Relaxed structures from a DFT study of interstitial H in amorphous Sn-Zn oxide (Sn:Zn = 1:2)

They can include metastable forms and reference structures, such as a clean host or a free molecule. Learned potentials proposed many of the starting structures, and made any amorphous part.

A periodic cell (O88Sn22Zn44), relaxed in r2SCAN:
154
Lattice="12.6214 0 0 0 12.6214 0 0 0 12.6214" pbc="T T T"
Sn 7.375 2.237 0.067
Zn 11.946 1.994 0.194
O 3.594 3.564 0.437
O 10.895 3.554 0.434
Zn 8.444 5.703 0.419
O 11.688 7.217 0.535
Zn 1.623 3.671 0.564
Sn 4.845 8.786 0.623
Zn 10.691 8.925 0.739
Zn 10.034 0.088 0.804
Zn 5.153 0.372 0.831
O 0.964 5.469 0.801
O 3.186 9.814 0.794
O 8.032 3.936 0.882
O 9.372 10.9 0.93
O 4.434 6.879 1.194
O 7.49 7.17 1.205
Zn 1.417 8.995 1.159
O 8.828 1.504 1.421
Zn 0.332 11.622 1.387
O 11.754 0.55 1.606
Zn 2.626 6.255 1.599
O 5.939 2.131 1.677
O 12.331 9.77 1.794
Zn 11.772 5.775 1.85
Sn 9.61 3.361 2.077
O 0.818 2.885 2.22
Sn 4.519 3.523 2.217
O 9.888 5.392 2.279
O 5.685 8.92 2.446
O 4.596 12.113 2.367
O 1.826 7.719 2.589
O 10.012 8.507 2.56
O 5.889 4.869 2.707
Sn 5.747 6.885 2.782
Zn 8.891 7.003 2.817
Zn 9.102 10.923 2.814
O 1.38 12.509 2.815
O 3.023 4.834 2.877
Zn 7.182 1.442 3.111
Zn 3.277 0.481 3.275
Sn 12.545 1.32 3.336
Zn 5.155 10.582 3.306
O 7.696 12.087 3.34
O 10.85 2.448 3.521
O 3.718 2.359 3.618
O 8.271 3.112 3.718
O 12.564 5.443 3.702
Sn 11.588 9.138 3.653
Sn 1.451 4.038 3.761
O 7.361 6.708 4.01
O 10.545 10.762 4.031
O 3.318 10.144 4.154
Zn 7.083 4.537 4.334
O 4.311 7.063 4.257
Sn 2.64 8.33 4.29
Zn 1.485 11.215 4.335
O 0.749 9.411 4.546
O 0.986 2.383 4.765
O 6.307 1.28 5.007
Zn 9.567 2.299 4.991
O 12.471 0.098 5.097
O 11.122 7.653 5.084
O 5.8 10.82 5.134
O 2.809 12.545 5.186
Sn 7.248 12.162 5.285
Zn 4.677 2.326 5.393
O 5.384 4.253 5.454
O 9.204 0.384 5.624
O 1.735 5.078 5.561
Zn 3.767 5.75 5.636
Sn 12.442 6.141 5.612
Zn 10.801 11.774 5.64
Zn 4.014 11.107 5.829
Zn 7.439 7.231 5.873
O 2.66 7.748 6.202
Sn 1.429 0.976 6.274
O 7.824 5.276 6.273
O 8.704 8.69 6.284
O 3.079 2.295 6.696
O 11.339 4.966 6.737
O 9.576 2.829 6.874
O 11.233 10.269 6.872
Zn 1.695 3.702 7.104
Sn 10.557 8.387 7.057
O 7.606 11.462 7.156
Sn 6.121 4.554 7.344
O 12.453 7.429 7.318
O 6.264 8.07 7.253
Zn 4.343 8.32 7.415
Zn 8.915 0.966 7.45
O 0.47 2.245 7.495
O 4.334 5.531 7.544
O 3.781 10.187 7.469
O 1.385 11.977 7.475
Sn 9.39 4.697 7.635
Zn 1.556 8.317 7.742
Sn 7.589 9.521 7.811
O 5.791 2.736 7.994
Zn 11.342 2.47 8.106
Zn 12.476 10.942 8.148
O 9.756 6.646 8.194
O 1.393 5.096 8.345
Zn 4.085 1.971 8.363
O 4.393 0.088 8.719
O 10.529 0.762 8.655
Zn 12.129 5.553 8.68
Zn 6.309 12.264 8.708
O 7.655 4.521 8.755
O 9.428 9.06 8.834
Sn 2.842 11.352 8.819
O 3.117 7.641 8.899
O 7.736 0.976 9.008
O 1.354 9.804 9.006
O 10.723 4.04 9.203
O 6.542 10.39 9.237
Sn 3.057 5.656 9.261
Zn 7.05 2.781 9.59
O 1.687 0.119 10.009
O 3.352 2.944 9.955
O 11.704 10.857 9.982
O 4.79 5.35 10.213
O 11.719 6.802 10.184
Sn 9.589 7.206 10.193
Sn 9.403 0.698 10.282
Zn 9.941 10.232 10.358
Zn 5.965 6.729 10.496
O 7.571 7.603 10.495
O 3.57 10.473 10.537
Zn 2.92 8.514 10.63
Zn 5.465 9.873 10.617
Zn 0.459 9.824 10.831
O 8.717 11.575 10.818
Zn 12.535 12.432 10.868
O 2.022 5.853 10.966
Sn 2.533 1.555 11.066
O 8.793 2.404 11.108
Zn 10.109 3.895 11.185
O 6.174 2.958 11.29
O 4.751 8.128 11.311
Zn 4.539 3.863 11.404
O 9.364 5.645 11.387
O 10.969 0.655 11.63
O 9.708 8.714 11.644
Sn 0.365 6.599 11.774
O 1.308 8.41 11.81
O 0.963 2.391 11.884
O 0.881 11.274 12.212
Zn 2.857 11.308 12.228
Zn 7.811 8.429 12.32
O 6.754 0.333 12.401
O 3.53 0.485 12.358
O 6.424 9.863 12.42
Zn 7.746 11.344 12.521
